Relaxed structures: Ta2V3Sn

One point defect at a time was put into Ta2V3Sn: Ta-on-Sn antisite; H interstitial. The perfect cell has 36 atoms. Its lattice was held, and the atoms relaxed.

A neutral Ta-on-Sn antisite in Ta2V3Sn (P63/mmc), 36-atom cell, relaxed in r2SCAN:
{"group": "P-31m", "cell": {"a": 8.765, "c": 8.669}, "sites": [["Sn", "1b", 0, 0, 0.5], ["Sn", "2c", "1/3", "2/3", 0], ["Sn", "2d", "1/3", "2/3", 0.5], ["Ta", "1a", 0, 0, 0], ["Ta", "6k", 0, 0.3275, 0.9346], ["Ta", "6k", 0, 0.335, 0.5643], ["V", "6k", 0, 0.1758, 0.2444], ["V", "12l", 0.1555, 0.4891, 0.2501]]}

A neutral Ta-on-Sn antisite in Ta2V3Sn (P63/mmc), 36-atom cell, relaxed in PBEsol:
{"group": "P-31m", "cell": {"a": 8.671, "c": 8.664}, "sites": [["Sn", "1b", 0, 0, 0.5], ["Sn", "2c", "1/3", "2/3", 0], ["Sn", "2d", "1/3", "2/3", 0.5], ["Ta", "1a", 0, 0, 0], ["Ta", "6k", 0, 0.3278, 0.0661], ["Ta", "6k", 0, 0.3352, 0.4349], ["V", "6k", 0, 0.1756, 0.7548], ["V", "12l", 0.1563, 0.4896, 0.75]]}

A neutral H interstitial in Ta2V3Sn (P63/mmc), 36-atom cell, relaxed in r2SCAN:
{"group": "Amm2", "cell": {"a": 8.669, "b": 15.181, "c": 8.765}, "sites": [["H", "2b", 0.5, 0, 0.8801], ["Sn", "4c", 0.2484, 0, 0.6673], ["Sn", "8f", 0.2502, 0.1664, 0.1673], ["Ta", "4c", 0.185, 0, 0.3322], ["Ta", "4c", 0.3111, 0, 0.0023], ["Ta", "8f", 0.1842, 0.1661, 0.8351], ["Ta", "8f", 0.3138, 0.1667, 0.5012], ["V", "2a", 0, 0, 0.8462], ["V", "2b", 0.5, 0, 0.4877], ["V", "4d", 0, 0.0775, 0.081], ["V", "4d", 0, 0.0887, 0.5738], ["V", "4d", 0, 0.1677, 0.3461], ["V", "4d", 0, 0.2435, 0.5822], ["V", "4e", 0.5, 0.0793, 0.261], ["V", "4e", 0.5, 0.0919, 0.7426], ["V", "4e", 0.5, 0.1739, 0.9894], ["V", "4e", 0.5, 0.2437, 0.7574]]}

A neutral H interstitial in Ta2V3Sn (P63/mmc), 36-atom cell, relaxed in PBEsol:
{"group": "Amm2", "cell": {"a": 8.664, "b": 15.019, "c": 8.671}, "sites": [["H", "2b", 0.5, 0, 0.1193], ["Sn", "4c", 0.249, 0, 0.3327], ["Sn", "8f", 0.2501, 0.1666, 0.8326], ["Ta", "4c", 0.1842, 0, 0.6675], ["Ta", "4c", 0.3115, 0, 0.9973], ["Ta", "8f", 0.1839, 0.1661, 0.1651], ["Ta", "8f", 0.3147, 0.1669, 0.499], ["V", "2a", 0, 0, 0.1547], ["V", "2b", 0.5, 0, 0.5123], ["V", "4d", 0, 0.0777, 0.9193], ["V", "4d", 0, 0.0884, 0.4258], ["V", "4d", 0, 0.1679, 0.6545], ["V", "4d", 0, 0.2438, 0.4183], ["V", "4e", 0.5, 0.0794, 0.7399], ["V", "4e", 0.5, 0.092, 0.2568], ["V", "4e", 0.5, 0.1725, 0.0101], ["V", "4e", 0.5, 0.2442, 0.2421]]}
